Relaxed surfaces of BiY3O6 (Ia-3)

Miller indices refer to the conventional cell with roughly a = 10.8 Å. A slab's termination, or an adsorbate's site, needn't be the most stable one. Unless it was free, the lattice is the bulk crystal's, which may come from another functional.

A (111) slab (16 Bi, 96 O and 48 Y atoms), relaxed in r2SCAN:
160
Lattice="15.1813 0 0 7.5906 13.1474 0 0 0 26.7573" pbc="T T F"
O 15.194 2.133 7.75
O 9.432 12.07 7.75
O 20.919 12.092 7.75
O 3.883 1.951 8.03
O 11.55 2.387 8.03
O 7.339 8.809 8.03
O 7.426 2.29 8.351
O 9.485 5.286 8.351
O 13.048 5.258 8.413
O 5.861 5.571 8.351
O 19.285 8.67 8.413
O 13.211 12.366 8.413
Bi 0 0 8.512
Y 11.723 0.227 8.645
Y 1.926 2.881 8.645
Y 9.556 3.048 8.639
Y 5.452 3.347 8.639
Y 7.764 6.752 8.639
Y 9.123 10.039 8.645
Bi 7.614 0.06 8.662
Bi 3.836 6.523 8.662
Bi 11.322 6.564 8.662
Y 13.511 3.139 8.815
Y 20.888 10.132 8.815
Y 11.144 13.024 8.815
Y 14.823 6.425 9.157
Y 17.387 9.624 9.157
Y 13.334 10.245 9.157
O 16.755 7.485 9.295
O 13.286 8.042 9.295
O 15.503 10.768 9.295
O 9.748 0.867 9.526
O 3.467 4.272 9.526
O 15.534 4.327 9.506
O 9.557 8.009 9.526
O 11.162 10.679 9.506
O 18.848 11.289 9.506
O 13.277 1.043 9.859
O 1.856 1.128 9.859
O 7.639 10.976 9.859
O 7.302 0.098 10.827
O 5.814 3.205 10.787
O 9.499 3.433 10.787
O 11.446 6.274 10.827
O 7.459 6.51 10.787
O 4.025 6.775 10.827
O 13.176 3.589 11.176
O 20.667 9.616 11.176
O 11.701 13.09 11.176
O 14.898 6.678 11.337
O 17.13 9.563 11.337
O 13.516 10.053 11.337
Y 9.289 1.27 11.638
Y 4.046 4.468 11.638
Y 9.437 7.41 11.638
Y 17.072 7.313 11.655
Y 12.979 7.853 11.655
Y 15.493 11.129 11.655
Bi 15.203 4.284 11.812
Bi 7.591 4.382 11.848
Bi 11.29 10.987 11.812
Bi 19.051 11.024 11.812
Y 2.147 0.928 12.012
Y 5.694 1.315 11.987
Y 13.305 1.395 12.012
Y 11.196 4.274 11.987
Y 5.882 7.559 11.987
Y 7.321 10.824 12.012
O 15.43 2.075 12.384
O 9.263 11.895 12.384
O 20.851 12.325 12.384
O 11.204 1.991 12.56
O 3.713 2.449 12.56
O 17.407 5.281 12.618
O 11.051 8.58 12.618
O 7.855 8.707 12.56
O 17.086 12.435 12.618
O 7.668 2.253 12.895
O 5.708 5.38 12.895
O 9.396 5.514 12.895
O 13.376 7.633 13.863
O 17.064 7.767 13.863
O 15.104 10.894 13.863
O 5.686 0.713 14.14
O 11.721 4.568 14.14
O 5.365 7.867 14.14
O 14.917 4.44 14.197
O 19.059 10.698 14.197
O 11.568 11.156 14.197
O 1.921 0.822 14.373
O 13.509 1.253 14.373
O 7.342 11.072 14.373
Y 15.451 2.323 14.746
Y 9.467 11.752 14.746
Y 20.625 12.22 14.746
Y 16.89 5.588 14.771
Y 11.576 8.874 14.771
Y 17.078 11.833 14.771
Bi 3.721 2.123 14.945
Bi 11.482 2.16 14.945
Bi 15.181 8.765 14.91
Bi 7.569 8.864 14.945
Y 7.279 2.019 15.103
Y 9.793 5.295 15.103
Y 13.335 5.737 15.12
Y 5.699 5.834 15.103
Y 18.726 8.68 15.12
Y 13.483 11.877 15.12
O 9.256 3.094 15.42
O 5.642 3.585 15.42
O 7.874 6.469 15.42
O 11.07 0.058 15.582
O 2.105 3.531 15.582
O 9.596 9.559 15.582
O 18.747 6.372 15.931
O 11.326 6.873 15.931
O 15.47 13.049 15.931
O 15.313 6.637 15.97
O 13.273 9.715 15.97
O 16.958 9.943 15.97
O 15.133 2.171 16.898
O 20.916 12.02 16.898
O 9.495 12.104 16.898
O 13.215 5.139 17.232
O 19.305 8.875 17.232
O 13.024 12.281 17.232
O 3.923 1.858 17.251
O 11.61 2.469 17.251
O 7.238 8.82 17.251
O 7.269 2.38 17.462
O 9.486 5.105 17.462
O 6.017 5.662 17.462
Y 9.438 2.902 17.6
Y 5.385 3.523 17.6
Y 7.949 6.722 17.6
Y 11.628 0.123 17.942
Y 1.883 3.016 17.942
Y 9.261 10.008 17.942
Y 13.649 3.108 18.113
Y 15.008 6.395 18.118
Bi 11.45 6.584 18.095
Bi 18.936 6.624 18.095
Y 17.32 9.8 18.118
Y 13.215 10.1 18.118
Y 20.846 10.266 18.113
Y 11.049 12.92 18.113
Bi 15.158 13.087 18.095
Bi 0 0 18.245
O 9.561 0.781 18.345
O 3.487 4.477 18.345
O 9.724 7.889 18.345
O 16.911 7.576 18.407
O 13.287 7.861 18.407
O 15.346 10.858 18.407
O 15.433 4.338 18.728
O 11.222 10.76 18.728
O 18.889 11.196 18.728
O 1.853 1.056 19.007
O 13.34 1.077 19.007
O 7.578 11.015 19.007

A (110) slab (8 Bi, 48 O and 24 Y atoms), relaxed in r2SCAN with the first 34 atoms held:
80
Lattice="9.2966 0 0 -3.0989 8.7649 0 0 0 29.1434" pbc="T T F"
O 7 6.259 11.668
Bi 1.549 2.191 11.767
Bi 4.648 6.574 11.767
O 2.296 6.888 11.867
O 8.494 1.948 11.99
Y -1.355 4.245 12.005
O -0.832 8.715 12.089
Y 1.744 5.341 13.427
O 5.365 0.842 13.461
O 5.365 7.973 13.547
O 4.094 5.232 13.647
Y 4.454 3.012 13.665
O 6.667 3.412 13.683
Y -1.744 7.395 13.665
O -0.469 5.525 13.783
Y 7.553 1.233 13.903
O 2.104 3.148 13.869
O -0.803 8.694 15.241
O 2.104 6.466 15.34
Y 4.454 6.711 15.325
O -0.469 2.27 15.463
Bi 4.648 0 15.563
Bi -1.549 4.382 15.563
O 6.667 6.495 15.662
Y 1.744 2.054 15.8
O 4.094 2.299 15.785
O 7 0.071 15.884
Y -1.355 7.532 17.222
O 6.667 3.24 17.343
O 4.094 5.617 17.256
O -0.469 5.353 17.442
Y 7.941 1.37 17.46
O 2.104 3.533 17.478
Y 1.744 5.753 17.46
O 5.438 4.279 7.734
O 8.399 1.968 7.798
Bi 7.614 4.324 7.935
Y 1.243 2.361 7.97
Bi 1.524 8.713 8.054
O 2.81 6.971 8.162
O 3.369 1.925 8.28
Y 4.862 6.306 8.352
O -2.163 6.442 8.423
O 0.837 4.316 8.504
Y 4.757 3.091 9.495
O 0.486 7.727 9.639
O 5.667 0.901 9.672
O 0.931 1.197 9.752
Y 7.935 1.325 9.806
Y 1.753 5.749 9.819
O 7.107 3.555 9.927
O 5.223 7.887 9.945
O 3.931 5.124 9.988
Y -1.77 7.763 10.099
Y 4.436 0.153 11.549
O 3.962 2.406 11.54
O 0.832 4.446 11.488
O 0.892 0.872 17.699
Y 4.405 3.431 17.678
O 0.822 7.953 17.689
Y 7.55 4.474 19.118
O -2.358 6.759 19.063
O 3.95 8.73 19.052
O 3.806 1.882 19.331
O 8.415 2.44 19.439
Bi 1.418 2.23 19.463
Bi 4.643 6.518 19.468
O 2.222 6.306 19.569
O 5.384 4.265 19.711
Y 1.685 8.613 19.729
O 0.915 0.702 20.865
Y 7.899 0.789 20.91
O -0.833 5.196 20.991
Y 4.457 2.946 21.115
Y -1.735 7.348 21.086
O 5.812 1.245 21.329
Y 1.232 5.575 21.321
O 0.462 7.673 21.275
O 5.309 7.443 21.424
O 2.591 3.889 21.57
